Relaxed structures from a DFT study of Pb at the Σ9 (221)[1-10] symmetric tilt grain boundary in fcc Cu

They can include metastable forms and reference structures, such as a clean host or a free molecule. Learned potentials proposed many of the starting structures, and made any amorphous part.

A periodic cell (Cu159Pb), relaxed in r2SCAN with the first 24 atoms held:
160
Lattice="5.0567 7.5851 0 -5.0567 7.5851 0 0 0 24.3459" pbc="T T T"
Cu 0 0.867 0.545
Cu -2.528 8.452 0.545
Cu 0 8.452 0.545
Cu 2.528 8.452 0.545
Cu -1.264 2.915 1.049
Cu 1.264 2.915 1.049
Cu -1.264 10.5 1.049
Cu 1.264 10.5 1.049
Cu -2.529 5.087 1.557
Cu 0 5.087 1.557
Cu 2.529 5.087 1.557
Cu 0 12.672 1.557
Cu -3.793 8.88 22.789
Cu -1.264 8.88 22.789
Cu 1.264 8.88 22.789
Cu 3.793 8.88 22.789
Cu -2.529 6.708 23.297
Cu 0 6.707 23.297
Cu 2.529 6.708 23.297
Cu 0 14.293 23.297
Cu -1.264 4.66 23.801
Cu 1.264 4.66 23.801
Cu -1.264 12.245 23.801
Cu 1.264 12.245 23.801
Cu -3.789 7.143 2.206
Cu -1.26 7.143 2.205
Cu 1.268 7.141 2.205
Cu 3.796 7.141 2.205
Cu 0.007 1.675 2.849
Cu 0.01 9.26 2.849
Cu 2.537 9.259 2.85
Cu -2.52 9.261 2.85
Cu -1.257 3.81 3.374
Cu 1.272 3.81 3.376
Cu -1.256 11.395 3.376
Cu 1.273 11.396 3.374
Cu -2.518 5.907 3.967
Cu 0.01 5.906 3.971
Cu 2.539 5.906 3.973
Cu 0.01 13.491 3.972
Cu -3.78 8 4.602
Cu -1.249 7.999 4.601
Cu 1.279 7.995 4.603
Cu 3.806 7.996 4.604
Cu 0.015 2.536 5.173
Cu -2.513 10.121 5.178
Cu 0.016 10.121 5.172
Cu 2.543 10.122 5.173
Cu 1.283 4.649 5.749
Cu -1.247 4.652 5.742
Cu -1.248 12.235 5.75
Cu 1.282 12.237 5.742
Cu -2.507 6.744 6.357
Cu 0.022 6.742 6.37
Cu 2.549 6.74 6.376
Cu 0.02 14.328 6.371
Cu -3.775 8.842 6.968
Cu -1.238 8.841 6.968
Cu 1.288 8.839 6.964
Cu 3.812 8.839 6.964
Cu 0.018 3.388 7.507
Cu -2.505 10.965 7.526
Cu 0.029 10.974 7.507
Cu 2.551 10.976 7.512
Cu -1.243 5.499 8.127
Cu 1.29 5.489 8.139
Cu -1.237 13.075 8.139
Cu 1.297 13.086 8.125
Cu -2.501 7.575 8.75
Cu -5.036 7.569 8.782
Cu 0.034 7.567 8.782
Cu 2.555 7.561 8.78
Cu -1.246 2.124 9.281
Cu 1.266 2.14 9.289
Cu -1.199 9.725 9.289
Cu 1.31 9.708 9.282
Cu 0.061 11.837 9.849
Cu -2.494 4.249 9.88
Cu 0.011 4.249 9.853
Cu 2.563 4.248 9.882
Cu -3.79 6.245 10.585
Cu -1.208 6.237 10.583
Cu 1.3 6.257 10.611
Cu 3.816 6.26 10.612
Cu -0.06 0.892 11.13
Cu 0.169 8.472 11.138
Cu 2.582 8.463 11.114
Pb -2.471 8.542 11.482
Cu -1.255 2.975 11.593
Cu 1.197 3.162 11.62
Cu 1.344 10.559 11.591
Cu -1.106 10.758 11.618
Cu -0.005 6.662 12.719
Cu 2.528 6.725 12.719
Cu 0.007 14.253 12.717
Cu -2.531 6.416 12.777
Cu -1.202 4.557 13.325
Cu 1.289 4.698 13.348
Cu 1.195 12.141 13.317
Cu -1.292 12.286 13.345
Cu 0.026 2.442 13.733
Cu 0.003 10.02 13.732
Cu 2.542 10.013 13.723
Cu -2.515 10.128 13.795
Cu -3.767 7.97 14.408
Cu -1.279 7.968 14.41
Cu 1.255 7.984 14.409
Cu 3.813 7.986 14.408
Cu -2.527 5.835 15.101
Cu -0.014 5.894 15.084
Cu 2.531 5.921 15.098
Cu 0.019 13.481 15.08
Cu -1.259 3.711 15.612
Cu 1.261 3.752 15.613
Cu -1.249 11.338 15.611
Cu 1.27 11.297 15.608
Cu 0.014 1.641 16.175
Cu -2.524 9.241 16.182
Cu -0.006 9.225 16.175
Cu 2.532 9.217 16.178
Cu -3.782 7.152 16.827
Cu -1.271 7.151 16.828
Cu 1.258 7.154 16.833
Cu 3.802 7.154 16.832
Cu -2.525 5.012 17.408
Cu -0.001 5.023 17.399
Cu 2.533 5.027 17.401
Cu 0.01 12.609 17.396
Cu -1.26 2.903 17.971
Cu 1.266 2.914 17.971
Cu -1.26 10.5 17.971
Cu 1.266 10.489 17.969
Cu 0.006 0.832 18.595
Cu -2.527 8.422 18.597
Cu -0.002 8.416 18.595
Cu 2.53 8.413 18.596
Cu -3.789 6.312 19.178
Cu -1.262 6.311 19.178
Cu 1.265 6.31 19.178
Cu 3.797 6.31 19.178
Cu -2.526 4.179 19.746
Cu 0.001 4.182 19.744
Cu 2.531 4.183 19.746
Cu 0.004 11.768 19.743
Cu -1.263 2.094 20.373
Cu 1.265 2.098 20.374
Cu -1.263 9.682 20.374
Cu 1.265 9.68 20.372
Cu 0.002 0.007 20.973
Cu -2.526 7.593 20.973
Cu 0.002 7.592 20.973
Cu 2.53 7.591 20.973
Cu -1.263 5.457 21.496
Cu 1.265 5.457 21.497
Cu -1.262 13.043 21.497
Cu 1.266 13.043 21.496
Cu -0.001 3.343 22.141
Cu -2.528 10.929 22.141
Cu 0.001 10.929 22.14
Cu 2.529 10.927 22.142

A periodic cell (Cu159Pb), relaxed in r2SCAN with the first 24 atoms held:
160
Lattice="5.0567 7.5851 0 -5.0567 7.5851 0 0 0 24.3459" pbc="T T T"
Cu 0 0.867 0.545
Cu -2.528 8.452 0.545
Cu 0 8.452 0.545
Cu 2.528 8.452 0.545
Cu -1.264 2.915 1.049
Cu 1.264 2.915 1.049
Cu -1.264 10.5 1.049
Cu 1.264 10.5 1.049
Cu -2.529 5.087 1.557
Cu 0 5.087 1.557
Cu 2.529 5.087 1.557
Cu 0 12.672 1.557
Cu -3.793 8.88 22.789
Cu -1.264 8.88 22.789
Cu 1.264 8.88 22.789
Cu 3.793 8.88 22.789
Cu -2.529 6.708 23.297
Cu 0 6.707 23.297
Cu 2.529 6.708 23.297
Cu 0 14.293 23.297
Cu -1.264 4.66 23.801
Cu 1.264 4.66 23.801
Cu -1.264 12.245 23.801
Cu 1.264 12.245 23.801
Cu -3.789 7.133 2.202
Cu -1.261 7.13 2.203
Cu 1.267 7.133 2.202
Cu 3.796 7.136 2.203
Cu -2.52 9.244 2.843
Cu 0.007 9.243 2.843
Cu 0.008 1.664 2.851
Cu 2.535 9.249 2.851
Cu -1.256 3.793 3.379
Cu 1.273 3.794 3.373
Cu -1.256 11.378 3.365
Cu 1.272 11.379 3.373
Cu -2.519 5.88 3.973
Cu 0.009 5.88 3.974
Cu 2.538 5.886 3.966
Cu 0.01 13.471 3.965
Cu -3.778 7.968 4.597
Cu -1.251 7.964 4.595
Cu 1.276 7.968 4.597
Cu 3.806 7.976 4.6
Cu 0.016 2.511 5.179
Cu -2.513 10.085 5.155
Cu 0.014 10.085 5.154
Cu 2.542 10.096 5.178
Cu 1.28 4.615 5.748
Cu -1.247 12.193 5.721
Cu 1.281 12.2 5.748
Cu -1.248 4.615 5.763
Cu -2.507 6.698 6.375
Cu 0.019 6.698 6.376
Cu 2.546 6.701 6.362
Cu 0.022 14.287 6.361
Cu -3.769 8.8 6.947
Cu -1.243 8.789 6.945
Cu 1.283 8.799 6.947
Cu 3.814 8.808 6.961
Cu 0.02 3.344 7.538
Cu -2.51 10.905 7.483
Cu 0.024 10.903 7.482
Cu 2.551 10.929 7.537
Cu 1.277 5.442 8.148
Cu -1.239 12.993 8.075
Cu 1.301 13.027 8.146
Cu -1.24 5.445 8.168
Cu -5.011 7.54 8.736
Cu 2.537 7.54 8.736
Cu -2.495 7.527 8.771
Cu 0.021 7.526 8.772
Cu 1.276 2.048 9.285
Cu -1.235 2.064 9.31
Cu -1.234 9.636 9.274
Cu 1.31 9.632 9.284
Cu 2.491 4.074 9.816
Cu 0.103 11.658 9.815
Cu -2.476 4.189 9.923
Cu 0.013 4.19 9.924
Cu -3.656 6.262 10.633
Cu -1.232 6.259 10.637
Cu 1.192 6.263 10.637
Pb 3.825 6.074 10.774
Cu 0.081 0.909 11.148
Cu -2.475 8.475 11.119
Cu 0.022 8.476 11.12
Cu 2.523 8.497 11.148
Cu -1.229 2.928 11.634
Cu 1.301 2.95 11.633
Cu 1.296 10.535 11.633
Cu -1.229 10.551 11.623
Cu -2.478 6.767 12.759
Cu -0.004 6.768 12.76
Cu 2.456 6.819 12.861
Cu 0.119 14.402 12.865
Cu -1.24 4.683 13.226
Cu 1.275 4.69 13.249
Cu -1.24 12.283 13.324
Cu 1.301 12.273 13.254
Cu 0.03 2.494 13.734
Cu -2.496 10.113 13.743
Cu 0.022 10.112 13.744
Cu 2.553 10.078 13.734
Cu -1.241 8.069 14.446
Cu -3.736 8.079 14.48
Cu 1.256 8.077 14.482
Cu 3.817 8.058 14.475
Cu -2.504 5.928 15.056
Cu 0.016 5.928 15.056
Cu 2.541 5.927 15.102
Cu 0.028 13.512 15.104
Cu -1.244 3.784 15.562
Cu 1.283 3.785 15.576
Cu -1.243 11.372 15.609
Cu 1.286 11.37 15.578
Cu 0.021 1.712 16.209
Cu -2.502 9.301 16.216
Cu 0.013 9.299 16.216
Cu 2.546 9.296 16.209
Cu -3.771 7.194 16.838
Cu -1.248 7.191 16.821
Cu 1.275 7.193 16.838
Cu 3.808 7.195 16.845
Cu -2.512 5.058 17.38
Cu 0.014 5.058 17.379
Cu 2.542 5.057 17.403
Cu 0.017 12.642 17.404
Cu -1.25 2.958 17.971
Cu 1.279 2.958 17.978
Cu -1.249 10.541 17.992
Cu 1.279 10.542 17.979
Cu 0.013 0.868 18.602
Cu -2.514 8.45 18.602
Cu 0.01 8.449 18.602
Cu 2.539 8.452 18.603
Cu -3.78 6.337 19.177
Cu -1.253 6.335 19.169
Cu 1.274 6.337 19.177
Cu 3.803 6.338 19.182
Cu -2.517 4.21 19.743
Cu 0.01 4.21 19.742
Cu 2.538 4.21 19.753
Cu 0.011 11.794 19.753
Cu -1.257 2.119 20.374
Cu 1.272 2.119 20.376
Cu -1.257 9.702 20.38
Cu 1.27 9.703 20.376
Cu 0.006 0.024 20.974
Cu -2.522 7.607 20.973
Cu 0.005 7.606 20.973
Cu 2.534 7.609 20.974
Cu -1.259 5.471 21.495
Cu 1.268 5.471 21.498
Cu -1.259 13.057 21.5
Cu 1.271 13.056 21.498
Cu 0.002 3.351 22.141
Cu -2.526 10.935 22.145
Cu 0.003 10.935 22.145
Cu 2.531 10.936 22.141

A periodic cell (Cu159Pb), relaxed in r2SCAN with the first 24 atoms held:
160
Lattice="5.0567 7.5851 0 -5.0567 7.5851 0 0 0 24.3459" pbc="T T T"
Cu 0 0.867 0.545
Cu -2.528 8.452 0.545
Cu 0 8.452 0.545
Cu 2.528 8.452 0.545
Cu -1.264 2.915 1.049
Cu 1.264 2.915 1.049
Cu -1.264 10.5 1.049
Cu 1.264 10.5 1.049
Cu -2.529 5.087 1.557
Cu 0 5.087 1.557
Cu 2.529 5.087 1.557
Cu 0 12.672 1.557
Cu -3.793 8.88 22.789
Cu -1.264 8.88 22.789
Cu 1.264 8.88 22.789
Cu 3.793 8.88 22.789
Cu -2.529 6.708 23.297
Cu 0 6.707 23.297
Cu 2.529 6.708 23.297
Cu 0 14.293 23.297
Cu -1.264 4.66 23.801
Cu 1.264 4.66 23.801
Cu -1.264 12.245 23.801
Cu 1.264 12.245 23.801
Cu -3.789 7.134 2.199
Cu -1.261 7.132 2.195
Cu 1.268 7.134 2.199
Cu 3.796 7.134 2.201
Cu 0.008 1.661 2.849
Cu -2.521 9.247 2.84
Cu 0.01 9.246 2.839
Cu 2.538 9.246 2.848
Cu -1.256 3.789 3.373
Cu 1.27 3.792 3.369
Cu -1.256 11.38 3.366
Cu 1.274 11.377 3.369
Cu -2.517 5.881 3.96
Cu 0.008 5.88 3.961
Cu 2.536 5.886 3.965
Cu 0.011 13.472 3.965
Cu -3.778 7.97 4.593
Cu -1.251 7.967 4.578
Cu 1.276 7.97 4.593
Cu 3.806 7.971 4.601
Cu 0.015 2.503 5.175
Cu -2.515 10.091 5.152
Cu 0.016 10.091 5.151
Cu 2.543 10.089 5.174
Cu -1.248 4.609 5.744
Cu 1.278 4.614 5.735
Cu -1.248 12.204 5.73
Cu 1.284 12.199 5.734
Cu -2.505 6.694 6.346
Cu 0.016 6.694 6.347
Cu 2.545 6.702 6.363
Cu 0.023 14.288 6.363
Cu -1.243 8.79 6.91
Cu -3.772 8.796 6.952
Cu 1.286 8.796 6.951
Cu 3.813 8.797 6.968
Cu 0.02 3.34 7.521
Cu -2.511 10.923 7.482
Cu 0.026 10.923 7.481
Cu 2.552 10.926 7.521
Cu -1.239 5.427 8.139
Cu 1.272 5.441 8.119
Cu -1.238 13.027 8.116
Cu 1.308 13.027 8.116
Cu -2.501 7.499 8.722
Cu 0.027 7.498 8.724
Cu 2.553 7.502 8.766
Cu 0.028 15.087 8.766
Cu -1.235 9.617 9.188
Cu -1.235 2.069 9.291
Cu 1.277 2.067 9.275
Cu 1.311 9.651 9.273
Cu 2.506 4.212 9.804
Cu 0.087 11.798 9.803
Cu -2.48 4.188 9.912
Cu 0.015 4.188 9.912
Cu -3.761 6.206 10.617
Cu -1.231 6.225 10.607
Cu 1.298 6.206 10.618
Cu 3.825 6.206 10.611
Cu -2.546 8.34 11.012
Cu 0.1 8.34 11.015
Cu 0.02 0.802 11.076
Cu 2.592 8.386 11.077
Cu -1.228 2.871 11.63
Cu 1.185 2.875 11.636
Cu 1.416 10.459 11.633
Pb -1.228 10.546 11.689
Cu -2.502 6.72 12.729
Cu 0.01 6.721 12.73
Cu 2.536 6.719 12.734
Cu 0.029 14.304 12.734
Cu -1.245 4.657 13.208
Cu 1.271 4.668 13.252
Cu 1.298 12.251 13.251
Cu -1.244 12.35 13.457
Cu 0.007 2.505 13.78
Cu 2.573 10.088 13.78
Cu -2.564 10.126 13.917
Cu 0.086 10.124 13.921
Cu -3.768 8.03 14.418
Cu -1.244 8.045 14.428
Cu 1.28 8.028 14.421
Cu 3.813 8.017 14.417
Cu -2.496 5.925 15.05
Cu 0.004 5.925 15.051
Cu 2.515 5.945 15.106
Cu 0.051 13.53 15.105
Cu -1.246 3.795 15.588
Cu 1.265 3.811 15.627
Cu 1.302 11.397 15.628
Cu -1.245 11.384 15.691
Cu 0.017 1.691 16.185
Cu -2.511 9.272 16.23
Cu 0.017 9.271 16.232
Cu 2.544 9.275 16.186
Cu -3.768 7.192 16.834
Cu -1.25 7.183 16.829
Cu 1.27 7.19 16.835
Cu 3.807 7.194 16.835
Cu -2.509 5.068 17.399
Cu 0.01 5.066 17.398
Cu 2.538 5.069 17.426
Cu 0.02 12.656 17.426
Cu -1.251 2.949 17.964
Cu 1.275 2.95 17.983
Cu -1.251 10.533 18.014
Cu 1.279 10.536 17.983
Cu 0.013 0.865 18.596
Cu -2.515 8.444 18.611
Cu 0.009 8.444 18.61
Cu 2.537 8.449 18.596
Cu -3.78 6.341 19.187
Cu -1.253 6.336 19.184
Cu 1.273 6.34 19.187
Cu 3.803 6.344 19.188
Cu -2.518 4.206 19.746
Cu 0.008 4.206 19.746
Cu 2.535 4.209 19.761
Cu 0.011 11.794 19.761
Cu -1.258 2.116 20.37
Cu 1.27 2.116 20.378
Cu -1.258 9.7 20.39
Cu 1.27 9.701 20.378
Cu 0.007 0.025 20.976
Cu -2.522 7.606 20.979
Cu 0.006 7.605 20.979
Cu 2.534 7.61 20.977
Cu -1.259 5.468 21.499
Cu 1.267 5.47 21.501
Cu -1.26 13.057 21.503
Cu 1.271 13.055 21.501
Cu 0.001 3.349 22.143
Cu -2.528 10.935 22.149
Cu 0.003 10.936 22.148
Cu 2.531 10.934 22.142

A periodic cell (Cu159Pb), relaxed in r2SCAN with the first 24 atoms held:
160
Lattice="5.0567 7.5851 0 -5.0567 7.5851 0 0 0 24.3459" pbc="T T T"
Cu 0 0.867 0.545
Cu -2.528 8.452 0.545
Cu 0 8.452 0.545
Cu 2.528 8.452 0.545
Cu -1.264 2.915 1.049
Cu 1.264 2.915 1.049
Cu -1.264 10.5 1.049
Cu 1.264 10.5 1.049
Cu -2.529 5.087 1.557
Cu 0 5.087 1.557
Cu 2.529 5.087 1.557
Cu 0 12.672 1.557
Cu -3.793 8.88 22.789
Cu -1.264 8.88 22.789
Cu 1.264 8.88 22.789
Cu 3.793 8.88 22.789
Cu -2.529 6.708 23.297
Cu 0 6.707 23.297
Cu 2.529 6.708 23.297
Cu 0 14.293 23.297
Cu -1.264 4.66 23.801
Cu 1.264 4.66 23.801
Cu -1.264 12.245 23.801
Cu 1.264 12.245 23.801
Cu -3.789 7.137 2.207
Cu -1.262 7.137 2.207
Cu 1.267 7.139 2.207
Cu 3.796 7.139 2.207
Cu -2.521 9.254 2.844
Cu 0.008 1.67 2.851
Cu 0.007 9.255 2.85
Cu 2.536 9.256 2.853
Cu -1.256 3.802 3.38
Cu 1.272 3.805 3.373
Cu -1.256 11.389 3.373
Cu 1.272 11.387 3.38
Cu -2.519 5.89 3.979
Cu 0.008 5.893 3.975
Cu 2.538 5.897 3.973
Cu 0.011 13.478 3.974
Cu -3.777 7.984 4.598
Cu -1.254 7.984 4.598
Cu 1.276 7.987 4.603
Cu 3.807 7.988 4.604
Cu 0.017 2.527 5.178
Cu -2.512 10.108 5.159
Cu 0.014 10.112 5.177
Cu 2.544 10.112 5.185
Cu -1.249 4.628 5.768
Cu 1.278 4.631 5.751
Cu -1.246 12.214 5.751
Cu 1.281 12.213 5.768
Cu -2.509 6.714 6.377
Cu 0.008 6.725 6.362
Cu 2.548 6.724 6.368
Cu 0.031 14.31 6.361
Cu -3.767 8.829 6.949
Cu -1.246 8.829 6.95
Cu 1.283 8.831 6.963
Cu 3.817 8.831 6.963
Cu 0.017 3.361 7.547
Cu -2.507 10.936 7.503
Cu 0.027 10.945 7.547
Cu 2.55 10.946 7.555
Cu 1.251 5.484 8.111
Cu -1.202 13.067 8.11
Cu -1.251 5.455 8.171
Cu 1.3 13.039 8.172
Cu -2.501 7.546 8.749
Cu -5.014 7.554 8.734
Cu 0.013 7.555 8.737
Cu 2.557 7.566 8.747
Cu 1.26 2.046 9.299
Cu -1.244 2.088 9.318
Cu -1.202 9.63 9.299
Cu 1.302 9.672 9.319
Cu -2.496 4.201 9.974
Cu -0.059 4.204 9.976
Cu 0.122 11.789 9.98
Pb 2.558 4.267 10.184
Cu -3.739 6.277 10.604
Cu -1.25 6.279 10.605
Cu 1.226 6.423 10.585
Cu 3.899 6.42 10.582
Cu 0.032 0.836 11.108
Cu -2.489 8.405 11.092
Cu 0.045 8.425 11.112
Cu 2.567 8.451 11.137
Cu -1.24 2.875 11.675
Cu 1.316 10.461 11.675
Cu 1.227 2.743 11.791
Cu -1.154 10.335 11.788
Cu -2.505 6.699 12.73
Cu 0.017 6.689 12.731
Cu 2.553 6.681 12.715
Cu 0.031 14.273 12.729
Cu -1.245 4.649 13.244
Cu 1.292 12.234 13.245
Cu 1.278 4.633 13.275
Cu -1.23 12.218 13.277
Cu -0.006 2.496 13.836
Cu -2.498 10.087 13.838
Cu 0.062 10.078 13.836
Cu 2.557 10.071 13.783
Cu -3.771 8.019 14.406
Cu -1.238 8.017 14.409
Cu 1.292 7.998 14.405
Cu 3.814 7.999 14.403
Cu -2.508 5.906 15.049
Cu 0.017 5.899 15.054
Cu 2.55 5.894 15.05
Cu 0.026 13.486 15.054
Cu -1.251 3.779 15.603
Cu 1.282 3.771 15.617
Cu -1.237 11.356 15.619
Cu 1.293 11.364 15.603
Cu 0.016 1.665 16.199
Cu 0.024 9.249 16.2
Cu -2.508 9.251 16.206
Cu 2.548 9.252 16.181
Cu -3.777 7.165 16.812
Cu -1.247 7.164 16.813
Cu 1.282 7.163 16.812
Cu 3.808 7.163 16.812
Cu -2.512 5.049 17.392
Cu 0.015 5.045 17.394
Cu 2.545 5.044 17.394
Cu 0.018 12.631 17.394
Cu -1.251 2.932 17.969
Cu 1.278 2.932 17.977
Cu -1.248 10.517 17.978
Cu 1.281 10.518 17.97
Cu 0.011 0.843 18.592
Cu -2.516 8.427 18.594
Cu 0.013 8.428 18.592
Cu 2.54 8.43 18.586
Cu -3.781 6.325 19.174
Cu -1.252 6.325 19.174
Cu 1.276 6.325 19.172
Cu 3.804 6.325 19.173
Cu -2.518 4.196 19.742
Cu 0.009 4.196 19.743
Cu 2.539 4.197 19.744
Cu 0.011 11.781 19.744
Cu -1.257 2.105 20.368
Cu 1.271 2.105 20.371
Cu -1.257 9.689 20.372
Cu 1.271 9.69 20.369
Cu 0.006 0.015 20.972
Cu -2.522 7.599 20.972
Cu 0.007 7.599 20.972
Cu 2.535 7.6 20.969
Cu -1.259 5.465 21.495
Cu 1.269 5.465 21.495
Cu -1.259 13.05 21.495
Cu 1.27 13.05 21.495
Cu 0.002 3.347 22.139
Cu -2.527 10.932 22.139
Cu 0.003 10.932 22.138
Cu 2.531 10.932 22.138

A periodic cell (Cu159Pb), relaxed in r2SCAN with the first 24 atoms held:
160
Lattice="5.0567 7.5851 0 -5.0567 7.5851 0 0 0 24.3459" pbc="T T T"
Cu 0 0.867 0.545
Cu -2.528 8.452 0.545
Cu 0 8.452 0.545
Cu 2.528 8.452 0.545
Cu -1.264 2.915 1.049
Cu 1.264 2.915 1.049
Cu -1.264 10.5 1.049
Cu 1.264 10.5 1.049
Cu -2.529 5.087 1.557
Cu 0 5.087 1.557
Cu 2.529 5.087 1.557
Cu 0 12.672 1.557
Cu -3.793 8.88 22.789
Cu -1.264 8.88 22.789
Cu 1.264 8.88 22.789
Cu 3.793 8.88 22.789
Cu -2.529 6.708 23.297
Cu 0 6.707 23.297
Cu 2.529 6.708 23.297
Cu 0 14.293 23.297
Cu -1.264 4.66 23.801
Cu 1.264 4.66 23.801
Cu -1.264 12.245 23.801
Cu 1.264 12.245 23.801
Cu -3.789 7.133 2.207
Cu -1.261 7.133 2.208
Cu 1.268 7.138 2.206
Cu 3.797 7.137 2.204
Cu 0.009 1.661 2.849
Cu -2.521 9.245 2.848
Cu 0.007 9.246 2.849
Cu 2.536 9.252 2.852
Cu -1.256 3.797 3.379
Cu 1.272 3.793 3.369
Cu -1.257 11.378 3.369
Cu 1.272 11.382 3.379
Cu -2.519 5.886 3.982
Cu 0.01 5.887 3.974
Cu 2.538 5.882 3.956
Cu 0.01 13.472 3.973
Cu -3.778 7.97 4.608
Cu -1.253 7.97 4.608
Cu 1.275 7.975 4.604
Cu 3.808 7.974 4.603
Cu 0.02 2.514 5.166
Cu -2.514 10.09 5.166
Cu 0.008 10.099 5.166
Cu 2.543 10.099 5.183
Cu 1.279 4.612 5.735
Cu -1.246 12.197 5.736
Cu -1.249 4.621 5.761
Cu 1.282 12.206 5.76
Cu 2.548 6.688 6.331
Cu -2.509 6.705 6.392
Cu 0.012 6.707 6.383
Cu 0.028 14.29 6.382
Cu 1.254 8.834 6.944
Cu 3.844 8.832 6.945
Cu -3.762 8.806 6.967
Cu -1.254 8.808 6.966
Cu 0.019 3.338 7.517
Cu -2.506 10.922 7.509
Cu 0.025 10.925 7.517
Cu 2.551 10.936 7.543
Cu 1.243 5.377 8.117
Cu -1.191 12.962 8.119
Cu -1.253 5.439 8.168
Cu 1.305 13.024 8.168
Cu -4.931 7.523 8.811
Cu -2.503 7.525 8.805
Cu -0.077 7.526 8.808
Pb 2.55 7.498 9.019
Cu 1.302 2.094 9.301
Cu -1.241 9.681 9.301
Cu -1.194 2.176 9.354
Cu 1.252 9.767 9.35
Cu 0.029 4.219 9.911
Cu 2.564 4.187 9.891
Cu 0.039 11.808 9.916
Cu -2.494 4.244 9.95
Cu -3.756 6.26 10.681
Cu -1.233 6.258 10.68
Cu 1.254 6.058 10.889
Cu 3.866 6.071 10.88
Cu -2.482 8.467 11.119
Cu 0.042 0.887 11.152
Cu 0.056 8.467 11.151
Cu 2.584 8.579 11.522
Cu 1.313 2.955 11.616
Cu -1.227 10.536 11.618
Cu -1.191 3.026 11.65
Cu 1.278 10.603 11.65
Cu -2.509 6.779 12.767
Cu -0.01 6.781 12.804
Cu 0.047 14.368 12.804
Cu 2.548 6.688 12.852
Cu 1.259 4.676 13.248
Cu -1.223 12.26 13.248
Cu -1.255 4.72 13.274
Cu 1.291 12.305 13.271
Cu 0.028 2.509 13.741
Cu -2.501 10.096 13.735
Cu 0.028 10.095 13.742
Cu 2.556 10.113 13.738
Cu 1.291 8.062 14.438
Cu 3.808 8.062 14.438
Cu -3.766 8.063 14.456
Cu -1.247 8.063 14.457
Cu -2.511 5.939 15.076
Cu 0.025 5.929 15.082
Cu 2.547 5.901 15.105
Cu 0.011 13.514 15.081
Cu -1.245 3.79 15.58
Cu 1.281 3.778 15.577
Cu -1.243 11.363 15.578
Cu 1.284 11.375 15.58
Cu 0.014 1.703 16.199
Cu -2.51 9.291 16.206
Cu 0.022 9.289 16.199
Cu 2.546 9.294 16.196
Cu -3.78 7.192 16.831
Cu -1.248 7.192 16.831
Cu 1.282 7.195 16.829
Cu 3.804 7.195 16.828
Cu 2.542 5.049 17.401
Cu -2.514 5.059 17.389
Cu 0.015 5.057 17.391
Cu 0.013 12.641 17.391
Cu -1.251 2.954 17.972
Cu 1.277 2.951 17.974
Cu -1.249 10.536 17.974
Cu 1.278 10.54 17.972
Cu 0.01 0.864 18.598
Cu -2.517 8.448 18.599
Cu 0.012 8.45 18.598
Cu 2.539 8.452 18.598
Cu -3.783 6.336 19.174
Cu -1.253 6.337 19.174
Cu 1.274 6.338 19.174
Cu 3.803 6.337 19.174
Cu -2.519 4.209 19.743
Cu 0.009 4.208 19.745
Cu 2.538 4.206 19.749
Cu 0.009 11.793 19.745
Cu -1.258 2.117 20.373
Cu 1.271 2.116 20.374
Cu -1.258 9.701 20.374
Cu 1.27 9.703 20.373
Cu 0.005 0.022 20.973
Cu -2.523 7.607 20.972
Cu 0.006 7.607 20.973
Cu 2.534 7.608 20.972
Cu -1.26 5.471 21.496
Cu 1.269 5.471 21.496
Cu -1.259 13.055 21.496
Cu 1.269 13.055 21.496
Cu 0.003 3.35 22.142
Cu -2.526 10.935 22.144
Cu 0.002 10.935 22.141
Cu 2.531 10.936 22.14
